Relaxed crystal structures

LiLa2CoO6 (R-3), relaxed in r2SCAN+U:
{"group": "R-3", "cell": {"a": 5.444, "c": 13.054}, "sites": [["La", "6c", 0, 0, 0.2495], ["Li", "3a", 0, 0, 0], ["Co", "3b", 0, 0, 0.5], ["O", "18f", 0.0158, 0.4624, 0.2468]]}

Ba2CoMnO6 (C2/m), relaxed in r2SCAN+U:
{"group": "C2/m", "cell": {"a": 9.895, "b": 5.667, "c": 4.835, "beta": 92.18}, "sites": [["Ba", "4i", 0.3319, 0, 0.7636], ["Co", "2a", 0, 0, 0], ["Mn", "2c", 0, 0, 0.5], ["O", "4i", 0.1488, 0, 0.2657], ["O", "8j", 0.0727, 0.2211, 0.7617]]}

Ba2CoPtO6 (P-3m1), relaxed in r2SCAN+U:
{"group": "P-3m1", "cell": {"a": 5.709, "c": 5.026}, "sites": [["Ba", "2d", "1/3", "2/3", 0.7751], ["Co", "1a", 0, 0, 0], ["Pt", "1b", 0, 0, 0.5], ["O", "6i", 0.1518, 0.8482, 0.2316]]}

Ba2CoPtO6 (C2/m), relaxed in r2SCAN+U:
{"group": "C2/m", "cell": {"a": 10.001, "b": 5.639, "c": 5.202, "beta": 99.46}, "sites": [["Ba", "4i", 0.3292, 0, 0.7718], ["Co", "2a", 0, 0, 0], ["Pt", "2c", 0, 0, 0.5], ["O", "4i", 0.1512, 0, 0.286], ["O", "8j", 0.073, 0.2218, 0.7949]]}

Ba2NiCoO6 (C2/m), relaxed in r2SCAN+U:
{"group": "C2/m", "cell": {"a": 9.818, "b": 5.642, "c": 4.799, "beta": 91.53}, "sites": [["Ba", "4i", 0.3324, 0, 0.7451], ["Co", "2a", 0, 0, 0], ["Ni", "2c", 0, 0, 0.5], ["O", "4i", 0.1484, 0, 0.2644], ["O", "8j", 0.0723, 0.2198, 0.7561]]}

Ba2CoMnO6 (Pmma), relaxed in r2SCAN+U:
{"group": "Pmma", "cell": {"a": 4.803, "b": 5.691, "c": 9.858}, "sites": [["Ba", "2e", 0.25, 0, 0.6683], ["Ba", "2f", 0.25, 0.5, 0.165], ["Co", "2a", 0, 0, 0], ["Mn", "2d", 0, 0.5, 0.5], ["O", "2e", 0.25, 0, 0.1479], ["O", "4k", 0.25, 0.2191, 0.9266], ["O", "2f", 0.25, 0.5, 0.6495], ["O", "4k", 0.25, 0.7236, 0.4254]]}

Ba2CoMnO6 (C2/m), relaxed in r2SCAN+U:
{"group": "C2/m", "cell": {"a": 9.718, "b": 5.735, "c": 9.835, "beta": 110.44}, "sites": [["Ba", "4i", 0.124, 0, 0.382], ["Ba", "4i", 0.2901, 0, 0.8636], ["Co", "2a", 0, 0, 0], ["Co", "2d", 0, 0.5, 0.5], ["Mn", "4i", 0.4069, 0, 0.2278], ["O", "4i", 0.1968, 0, 0.1191], ["O", "4i", 0.3991, 0, 0.6276], ["O", "8j", 0.0486, 0.2584, 0.8745], ["O", "8j", 0.1208, 0.2828, 0.6308]]}
